Relaxed surfaces of SBF7 (Pnma)

Miller indices refer to the conventional cell with roughly a = 9.4 Å, b = 5.7 Å, c = 8.8 Å. A slab's termination, or an adsorbate's site, needn't be the most stable one. Unless it was free, the lattice is the bulk crystal's, which may come from another functional.

A (101) slab (8 B, 56 F and 8 S atoms), relaxed in r2SCAN+rVV10:
72
Lattice="5.4882 0 0 0 12.7139 0 0 0 27.0481" pbc="T T F"
F 1.372 9.498 6.803
F 0.225 11.017 8.042
F 2.519 11.017 8.042
F 2.976 8.191 8.341
F 5.257 8.191 8.341
S 1.372 10.014 8.258
F 1.372 2.788 8.485
F 0.227 5.228 8.612
F 2.517 5.228 8.612
F 0.233 0.929 9.228
F 2.511 0.929 9.228
B 4.116 8.316 9.166
B 1.372 1.736 9.414
S 1.372 4.982 9.609
F 4.116 9.563 9.765
F 4.116 3.469 10.01
F 4.116 7.309 10.136
F 1.372 6.394 10.196
F 4.116 12.026 10.444
F 1.372 11.067 10.479
F 1.372 2.249 10.703
F 1.372 8.833 10.956
S 4.116 0.713 11.054
B 4.116 3.991 11.29
F 2.974 4.797 11.48
F 5.258 4.797 11.48
B 1.372 10.102 11.512
F 2.972 0.452 12.05
F 5.261 0.452 12.05
F 4.116 2.955 12.242
F 0.23 10.275 12.311
F 2.514 10.275 12.311
S 4.116 8.389 12.483
F 2.971 7.39 12.698
F 5.262 7.39 12.698
F 1.372 2.892 13.153
F 4.116 8.958 13.895
F 0.227 4.461 14.351
F 2.517 4.461 14.351
S 1.372 3.461 14.565
F 2.974 1.576 14.737
F 5.258 1.576 14.737
F 1.372 8.895 14.806
F 0.228 11.399 14.998
F 2.516 11.399 14.998
B 4.116 1.748 15.536
F 0.23 7.054 15.568
F 2.514 7.054 15.568
B 1.372 7.859 15.758
S 1.372 11.137 15.994
F 4.116 3.017 16.092
F 4.116 9.601 16.345
F 4.116 0.783 16.569
F 1.372 12.538 16.604
F 1.372 4.541 16.912
F 4.116 5.456 16.852
F 1.372 8.381 17.038
F 1.372 2.287 17.284
S 4.116 6.869 17.439
B 4.116 10.115 17.634
F 2.977 10.921 17.82
F 5.256 10.921 17.82
B 1.372 3.535 17.882
F 2.971 6.622 18.436
F 5.261 6.622 18.436
F 4.116 9.062 18.563
F 0.232 3.659 18.707
F 2.512 3.659 18.707
S 4.116 1.836 18.791
F 2.969 0.833 19.006
F 5.263 0.833 19.006
F 4.116 2.352 20.245

A (001) slab (8 B, 56 F and 8 S atoms), relaxed in r2SCAN+rVV10:
72
Lattice="5.4882 0 0 0 9.1415 0 0 0 31.6279" pbc="T T F"
F 4.116 1.982 6.737
F 0.235 3.927 7.062
F 2.509 3.927 7.062
B 1.372 4.404 7.751
F 1.372 5.8 7.783
S 4.116 2.577 8.156
F 2.973 1.678 8.679
F 5.259 1.678 8.679
F 1.372 3.898 9.041
F 4.116 5.264 9.352
F 0.228 7.489 9.606
F 2.516 7.489 9.606
S 1.372 6.615 10.151
F 4.116 3.328 10.571
B 4.116 4.734 10.629
F 1.372 2.633 11.226
F 2.975 5.172 11.332
F 5.258 5.172 11.332
F 2.974 0.594 11.427
F 5.259 0.594 11.427
F 1.372 7.21 11.558
B 4.116 0.149 12.12
F 4.116 7.885 12.171
S 1.372 2.051 12.635
F 0.226 2.921 13.174
F 2.518 2.921 13.174
F 4.116 0.669 13.404
F 1.372 8.467 13.799
F 2.97 6.213 14.033
F 5.262 6.213 14.033
S 4.116 7.081 14.574
F 1.372 1.25 15.037
B 1.372 8.985 15.083
F 4.116 1.926 15.644
F 0.229 8.54 15.775
F 2.515 8.54 15.775
F 0.229 3.969 15.853
F 2.515 3.969 15.853
F 4.116 6.497 15.984
B 1.372 4.414 16.545
F 1.372 5.82 16.591
S 4.116 2.51 17.054
F 2.97 1.642 17.595
F 5.262 1.642 17.595
F 1.372 3.896 17.829
F 4.116 5.24 18.224
F 0.226 7.492 18.454
F 2.518 7.492 18.454
S 1.372 6.622 18.993
F 4.116 3.314 19.457
B 4.116 4.72 19.508
F 1.372 2.639 20.07
F 2.974 5.165 20.201
F 5.259 5.165 20.201
F 2.975 0.601 20.296
F 5.258 0.601 20.296
F 1.372 7.204 20.402
B 4.116 0.163 20.999
F 4.116 7.899 21.057
S 1.372 2.045 21.477
F 0.228 2.919 22.022
F 2.516 2.919 22.022
F 4.116 0.693 22.276
F 1.372 8.469 22.587
F 2.973 6.248 22.948
F 5.259 6.248 22.948
S 4.116 7.148 23.472
F 1.372 1.229 23.845
B 1.372 8.975 23.877
F 0.235 8.498 24.566
F 2.509 8.498 24.566
F 4.116 6.552 24.891

A (102) slab (12 B, 84 F and 12 S atoms), relaxed in r2SCAN+rVV10 with the first 59 atoms held:
108
Lattice="5.4882 0 0 0 20.3062 0 0 0 28.6736" pbc="T T F"
B 1.372 11.028 11.344
F 1.372 19.177 11.305
F 4.116 8.394 11.609
F 0.226 14.628 11.733
F 2.518 14.628 11.733
B 1.372 6.277 12.019
F 2.97 3.325 12.288
F 5.262 3.325 12.288
S 4.116 4.343 12.395
F 2.973 17.431 12.386
F 5.259 17.431 12.386
F 4.116 12.494 12.497
S 4.116 9.531 12.626
S 1.372 14.079 12.596
F 1.372 11.117 12.726
F 0.229 6.179 12.836
F 2.515 6.179 12.836
S 1.372 19.268 12.828
F 0.226 20.285 12.934
F 2.518 20.285 12.934
B 4.116 17.333 13.203
F 2.97 8.983 13.49
F 5.262 8.983 13.49
F 1.372 15.216 13.614
F 4.116 4.434 13.918
B 4.116 12.583 13.878
F 4.116 16.089 13.861
F 4.116 18.36 14.132
F 2.973 13.284 14.31
F 5.259 13.284 14.31
F 4.116 11.295 14.445
F 1.372 4.085 14.756
F 0.229 2.096 14.891
F 2.515 2.096 14.891
F 1.372 17.325 15.069
B 1.372 2.797 15.322
F 1.372 10.946 15.282
F 1.372 19.596 15.34
F 4.116 0.164 15.587
F 0.226 6.397 15.711
F 2.518 6.397 15.711
B 1.372 18.353 15.997
F 2.97 15.401 16.266
F 5.262 15.401 16.266
F 2.973 9.2 16.364
F 5.259 9.2 16.364
S 4.116 16.418 16.373
F 4.116 4.263 16.475
S 4.116 1.3 16.604
S 1.372 5.849 16.574
F 1.372 2.886 16.703
S 1.372 11.037 16.805
F 0.229 18.255 16.814
F 2.515 18.255 16.814
F 0.226 12.054 16.912
F 2.518 12.054 16.912
B 4.116 9.103 17.181
F 2.97 0.752 17.468
F 5.262 0.752 17.468
F 1.372 0.197 6.84
F 0.235 18.505 7.023
F 2.509 18.505 7.023
F 1.372 7.16 7.348
B 1.372 19.24 7.429
F 4.116 16.621 7.587
F 0.227 2.528 7.729
F 2.517 2.528 7.729
F 2.975 5.437 8.397
F 5.257 5.437 8.397
F 4.116 0.413 8.485
S 1.372 1.984 8.6
S 4.116 17.784 8.595
F 1.372 19.356 8.81
S 1.372 7.199 8.89
F 0.225 8.217 9
F 2.519 8.217 9
B 4.116 5.296 9.219
F 2.973 17.207 9.463
F 5.259 17.207 9.463
F 1.372 3.136 9.604
F 4.116 4.036 9.822
B 4.116 0.503 9.864
F 4.116 6.293 10.179
F 2.975 1.205 10.302
F 5.257 1.205 10.302
F 4.116 19.52 10.432
F 1.372 12.327 10.801
F 0.231 10.325 10.916
F 2.513 10.325 10.916
F 1.372 5.251 11.087
F 1.372 7.518 11.351
F 1.372 6.985 17.59
F 4.116 7.866 17.846
B 4.116 4.339 17.86
F 4.116 16.483 17.908
F 4.116 10.141 18.101
F 2.974 5.042 18.286
F 5.258 5.042 18.286
F 4.116 3.038 18.393
F 1.372 9.083 18.978
F 1.372 11.345 19.273
B 1.372 10.1 19.919
F 2.971 7.217 20.246
F 5.261 7.217 20.246
S 4.116 8.245 20.329
F 0.234 9.977 20.741
F 2.51 9.977 20.741
F 4.116 8.328 21.867

A (201) slab (12 B, 84 F and 12 S atoms), relaxed in r2SCAN+rVV10 with the first 64 atoms held:
108
Lattice="5.4882 0 0 0 19.8965 0 0 0 29.5822" pbc="T T F"
F 1.372 5.057 11.483
F 2.97 16.065 11.592
F 5.262 16.065 11.592
F 4.116 9.926 11.686
F 1.372 18.711 11.849
S 1.372 7.559 11.88
F 1.372 11.639 11.911
F 1.372 9.079 12.012
B 1.372 13.018 12.038
F 0.226 0.679 12.488
F 2.518 0.679 12.488
B 1.372 4.366 12.708
F 0.229 3.546 12.784
F 2.515 3.546 12.784
F 4.116 6.231 12.751
F 0.229 13.43 12.75
F 2.515 13.43 12.75
S 1.372 19.697 13.013
S 4.116 11.696 13.499
F 2.973 7.95 13.728
F 5.259 7.95 13.728
F 1.372 5.266 13.76
B 4.116 7.13 13.803
F 2.973 17.963 13.761
F 5.259 17.963 13.761
F 2.97 10.817 14.024
F 5.262 10.817 14.024
F 4.116 2.418 14.499
B 4.116 18.375 14.474
S 4.116 3.938 14.632
F 4.116 19.754 14.6
F 4.116 12.682 14.663
F 1.372 1.571 14.826
F 0.226 15.328 14.919
F 2.518 15.328 14.919
F 4.116 6.44 15.029
F 1.372 12.905 15.542
F 2.97 4.017 15.652
F 5.262 4.017 15.652
F 4.116 17.774 15.746
F 1.372 6.663 15.908
S 1.372 15.407 15.94
F 1.372 19.487 15.971
B 1.372 0.97 16.097
F 1.372 16.927 16.072
F 0.226 8.527 16.548
F 2.518 8.527 16.548
F 0.229 1.382 16.81
F 2.515 1.382 16.81
F 0.229 11.394 16.843
F 2.515 11.394 16.843
B 1.372 12.214 16.768
F 4.116 14.079 16.811
S 1.372 7.649 17.072
S 4.116 19.544 17.558
F 2.973 5.915 17.821
F 5.259 5.915 17.821
F 1.372 13.114 17.82
F 2.973 15.799 17.787
F 5.259 15.799 17.787
B 4.116 14.979 17.863
F 2.97 18.666 18.083
F 5.262 18.666 18.083
F 4.116 10.266 18.559
F 0.228 19.494 6.822
F 2.516 19.494 6.822
F 1.372 17.152 7.457
F 1.372 10.876 7.815
F 1.372 1.209 7.941
S 1.372 19.565 7.859
F 0.226 12.723 8.471
F 2.519 12.723 8.471
F 0.233 15.612 8.738
F 2.512 15.612 8.738
B 1.372 16.431 8.668
F 4.116 18.218 8.655
S 1.372 11.85 9.011
F 2.977 0.078 9.57
F 5.255 0.078 9.57
F 2.976 10.159 9.697
F 5.257 10.159 9.697
F 1.372 17.325 9.73
B 4.116 19.143 9.68
B 4.116 10.55 10.434
F 4.116 14.467 10.436
F 4.116 11.927 10.577
S 4.116 15.988 10.57
F 1.372 13.608 10.756
F 0.227 7.487 10.855
F 2.517 7.487 10.855
F 4.116 18.508 10.925
B 4.116 6.332 18.515
F 4.116 7.717 18.636
F 4.116 0.621 18.75
S 4.116 11.793 18.677
F 1.372 9.404 18.952
F 4.116 14.266 19.075
F 2.971 11.87 19.7
F 5.261 11.87 19.7
F 4.116 5.768 19.817
F 1.372 7.368 20
B 1.372 8.737 20.179
F 0.232 9.116 20.929
F 2.512 9.116 20.929
S 4.116 7.428 21.533
F 2.97 6.534 22.059
F 5.262 6.534 22.059
F 4.116 8.355 22.772

A (100) slab (8 B, 56 F and 8 S atoms), relaxed in r2SCAN+rVV10:
72
Lattice="5.4882 0 0 0 8.8361 0 0 0 33.1596" pbc="T T F"
F 0.227 0.449 6.822
F 2.517 0.449 6.822
F 1.372 2.391 7.081
S 1.372 0.982 7.716
F 1.372 7.508 8.443
F 4.116 0.156 9.031
F 2.977 2.137 9.047
F 5.255 2.137 9.047
B 4.116 1.444 9.527
B 1.372 7.403 9.853
F 0.233 6.704 10.279
F 2.511 6.704 10.279
F 1.372 8.68 10.397
F 4.116 1.447 10.922
F 0.226 3.994 11.367
F 2.518 3.994 11.367
F 1.372 2.046 11.648
S 4.116 7.834 11.746
S 1.372 3.455 12.235
F 4.116 6.415 12.305
F 2.972 8.364 12.626
F 5.26 8.364 12.626
F 1.372 5.842 13.035
F 4.116 4.216 13.624
F 2.974 2.239 13.692
F 5.259 2.239 13.692
B 4.116 2.93 14.14
B 1.372 5.893 14.442
F 0.229 6.586 14.885
F 2.515 6.586 14.885
F 1.372 4.61 14.963
F 4.116 2.977 15.546
F 0.226 0.428 15.942
F 2.518 0.428 15.942
F 1.372 2.378 16.23
S 4.116 5.385 16.348
S 1.372 0.967 16.811
F 4.116 6.796 16.93
F 2.97 4.846 17.217
F 5.262 4.846 17.217
F 1.372 7.395 17.614
F 4.116 0.192 18.197
F 2.973 2.167 18.275
F 5.259 2.167 18.275
B 4.116 1.475 18.717
B 1.372 7.348 19.02
F 0.23 6.657 19.467
F 2.515 6.657 19.467
F 1.372 8.634 19.536
F 4.116 1.424 20.124
F 0.228 3.946 20.534
F 2.516 3.946 20.534
F 1.372 1.997 20.855
S 4.116 7.873 20.924
S 1.372 3.416 21.414
F 4.116 6.464 21.512
F 2.97 8.412 21.792
F 5.262 8.412 21.792
F 1.372 5.865 22.238
F 4.116 4.262 22.762
F 2.977 2.286 22.881
F 5.255 2.286 22.881
B 4.116 2.985 23.307
B 1.372 5.862 23.633
F 1.372 4.574 24.128
F 0.233 6.555 24.112
F 2.511 6.555 24.112
F 4.116 3.09 24.717
S 4.116 5.4 25.443
F 4.116 6.809 26.078
F 2.971 4.867 26.337
F 5.261 4.867 26.337
